Relaxed structures: Fm-3m BaF2(111) on C2/c CaGa4O7(20-1)

4 cells of BaF2(111) on 1 of CaGa4O7(20-1), with [10-1] along [112]; the film is strained by +4.7% and −1.1% in the plane and −1.4% along its normal. The learned potential PET-MAD placed the film on the substrate, for up to three pairs of terminations. DFT then relaxed up to 6 Å on each side of the interface, with the rest of the substrate held and the rest of the film rigid, and the same atoms of each slab alone.

The interface (24 Ba, 8 Ca, 48 F, 32 Ga and 56 O atoms), relaxed in r2SCAN+rVV10:
168
Lattice="8.7373 0 0 3.9803 7.7781 0 0 0 53.76" pbc="T T F"
O 6.101 6.175 6.942
Ga 5.01 7.259 7.871
Ga 7.327 5.466 7.965
O 1.759 1.065 8.269
O 3.518 6.624 8.524
O 8.73 6.382 8.627
Ca 4.213 1.067 8.782
O 7.612 4.022 8.994
O 4.654 3.27 9.29
O 6.398 1.181 9.357
Ga 11.44 7.605 9.809
Ga 6.324 2.954 9.86
Ga 9.122 5.041 9.917
Ga 1.407 1.774 9.959
O 10.174 3.579 10.163
O 3.013 1.187 10.66
O 8.843 0.708 10.808
Ca 3.535 4.3 10.881
O 10.704 6.246 10.859
O 8.194 5.685 11.42
O 6.593 3.268 11.656
O 5.104 5.804 11.822
Ga 6.691 4.994 12.264
Ga 9.568 6.567 12.309
Ga 4.606 7.477 12.293
Ga 3.527 1.27 12.382
O 5.104 0.454 12.778
O 3.704 3.01 12.926
O 2.007 0.548 13.21
Ca 6.734 1.923 13.475
O 11.938 7.701 13.475
O 10.111 5.505 13.74
O 7.184 5.096 14.023
O 8.788 2.699 14.217
Ga 8.817 4.474 14.633
Ga 1.27 1.45 14.674
Ga 3.963 3.342 14.703
Ga 11.509 6.366 14.662
O 3.992 5.117 15.119
O 5.595 2.72 15.313
O 2.668 2.311 15.596
O 0.842 0.115 15.861
Ca 6.045 5.893 15.861
O 10.772 7.268 16.126
O 9.075 4.848 16.409
O 7.672 7.367 16.602
Ga 8.195 0.341 17.048
Ga 9.265 6.585 17.019
Ga 3.135 1.245 17.059
Ga 6.046 2.779 17.089
O 7.639 1.997 17.505
O 6.236 4.516 17.698
O 4.538 2.096 17.982
O 1.751 1.471 18.247
Ca 9.265 3.471 18.247
O 3.905 7.053 18.511
O 9.715 6.644 18.795
O 2.582 4.247 18.988
Ga 1.322 0.136 19.434
Ga 3.802 2.998 19.445
Ga 11.348 6.022 19.404
Ga 6.494 4.89 19.474
O 6.523 6.665 19.891
O 8.127 4.268 20.084
O 5.199 3.859 20.367
O 3.373 1.663 20.632
Ca 8.576 7.441 20.632
O 0.593 0.995 20.906
O 11.583 6.369 21.187
O 6.229 1.189 21.345
Ga 7.783 0.333 21.756
Ga 1.989 1.832 21.83
Ga 5.682 2.838 21.848
Ga 8.578 4.324 21.847
O 10.121 3.461 22.3
O 8.893 6.065 22.371
O 7.045 3.759 22.758
O 4.353 3.077 23.109
Ca 2.841 4.99 23.149
O 2.486 0.811 23.337
O 8.261 0.404 23.513
O 4.907 5.744 23.701
Ga 8.959 6.58 24.125
Ga 5.113 7.491 24.117
Ga 3.966 1.674 24.206
Ga 6.243 4.674 24.225
O 5.371 0.544 24.423
O 10.002 5.311 25.001
O 7.431 5.977 24.975
Ca 7.314 1.424 25.327
O 6.714 3.595 25.611
O 3.424 2.273 25.827
Ga 8.482 4.469 25.793
O 1.066 0.076 25.909
Ga 1.789 1.703 26.236
O 9.094 2.773 26.224
F 6.66 1.133 27.474
F 8.449 5.131 27.581
F 4.115 5.146 27.864
F 2.103 1.415 28.1
Ba 4.446 2.648 28.316
Ba 6.187 6.504 28.298
Ba 10.684 6.396 28.414
Ba 8.512 2.571 28.797
F 8.456 7.763 29.2
F 8.737 0.01 29.363
F 10.661 3.931 29.36
F 6.443 3.984 29.367
F 4.28 2.592 31.018
F 6.231 6.503 31.018
F 10.605 6.478 31.058
F 8.597 2.591 31.334
Ba 4.398 0.02 31.897
Ba 2.047 3.903 31.975
Ba 6.361 3.942 32.01
Ba 4.016 7.762 31.998
F 2.175 1.33 32.826
F 6.544 1.33 32.826
F 4.165 5.219 32.826
F 8.534 5.219 32.826
F 0.01 0.006 34.619
F 4.379 0.006 34.619
F 2 3.895 34.619
F 6.369 3.895 34.619
Ba 2.152 1.316 35.475
Ba 6.521 1.316 35.475
Ba 4.143 5.205 35.475
Ba 8.511 5.205 35.475
F 4.295 2.626 36.331
F 8.663 2.626 36.331
F 6.285 6.515 36.331
F 10.653 6.515 36.331
F 2.13 1.302 38.125
F 6.499 1.302 38.125
F 4.12 5.192 38.125
F 8.489 5.192 38.125
Ba 4.272 2.613 38.981
Ba 8.641 2.613 38.981
Ba 6.262 6.502 38.981
Ba 10.631 6.502 38.981
F 0.055 0.034 39.837
F 4.424 0.034 39.837
F 2.046 3.923 39.837
F 6.414 3.923 39.837
F 4.249 2.599 41.631
F 8.618 2.599 41.631
F 6.24 6.488 41.631
F 10.608 6.488 41.631
Ba 0.039 0.027 42.499
Ba 4.407 0.027 42.499
Ba 2.029 3.916 42.499
Ba 6.397 3.916 42.499
F 2.177 1.333 43.377
F 6.546 1.333 43.377
F 4.168 5.222 43.377
F 8.536 5.222 43.377
F 0.024 0.011 45.126
F 4.393 0.011 45.126
F 2.014 3.9 45.126
F 6.383 3.9 45.126
Ba 2.166 1.321 45.998
Ba 6.534 1.321 45.998
Ba 4.156 5.21 45.998
Ba 8.525 5.21 45.998
F 4.292 2.623 46.774
F 8.661 2.623 46.774
F 6.282 6.512 46.774
F 10.651 6.512 46.774

The strained slab of Fm-3m BaF2(111) alone (24 Ba and 48 F atoms), relaxed in r2SCAN+rVV10:
72
Lattice="8.7373 0 0 3.9803 7.7781 0 0 0 33.6" pbc="T T F"
F 2.135 1.307 7.257
F 6.505 1.307 7.255
F 4.132 5.193 7.255
F 8.497 5.194 7.255
Ba 4.262 2.611 8.032
Ba 8.633 2.607 8.031
Ba 6.252 6.495 8.03
Ba 10.619 6.499 8.031
F 0.048 0.025 8.9
F 4.42 0.027 8.902
F 2.038 3.917 8.903
F 6.407 3.916 8.905
F 4.249 2.602 10.651
F 8.619 2.602 10.652
F 6.24 6.492 10.651
F 10.607 6.493 10.65
Ba 0.032 0.021 11.528
Ba 4.401 0.022 11.529
Ba 2.022 3.911 11.53
Ba 6.391 3.911 11.53
F 2.179 1.335 12.396
F 6.548 1.335 12.396
F 4.17 5.224 12.396
F 8.538 5.224 12.396
F 0.015 0.011 14.19
F 4.383 0.011 14.19
F 2.005 3.9 14.19
F 6.373 3.9 14.19
Ba 2.157 1.321 15.046
Ba 6.526 1.321 15.046
Ba 4.147 5.21 15.046
Ba 8.516 5.21 15.046
F 4.299 2.631 15.902
F 8.668 2.631 15.902
F 6.289 6.52 15.902
F 10.658 6.52 15.902
F 2.134 1.308 17.696
F 6.503 1.308 17.696
F 4.124 5.197 17.696
F 8.493 5.197 17.696
Ba 4.277 2.618 18.552
Ba 8.645 2.618 18.552
Ba 6.267 6.507 18.552
Ba 10.635 6.507 18.552
F 0.06 0.039 19.408
F 4.428 0.039 19.408
F 2.05 3.928 19.408
F 6.419 3.928 19.408
F 4.254 2.604 21.201
F 8.623 2.604 21.201
F 6.244 6.493 21.201
F 10.613 6.493 21.201
Ba 0.043 0.032 22.069
Ba 4.412 0.032 22.069
Ba 2.033 3.921 22.069
Ba 6.402 3.921 22.069
F 2.182 1.338 22.948
F 6.551 1.338 22.948
F 4.172 5.227 22.948
F 8.541 5.227 22.948
F 0.028 0.016 24.697
F 4.397 0.016 24.697
F 2.018 3.905 24.697
F 6.387 3.905 24.697
Ba 2.17 1.326 25.569
Ba 6.539 1.326 25.569
Ba 4.16 5.215 25.569
Ba 8.529 5.215 25.569
F 4.297 2.628 26.345
F 8.665 2.628 26.345
F 6.287 6.518 26.345
F 10.656 6.518 26.345
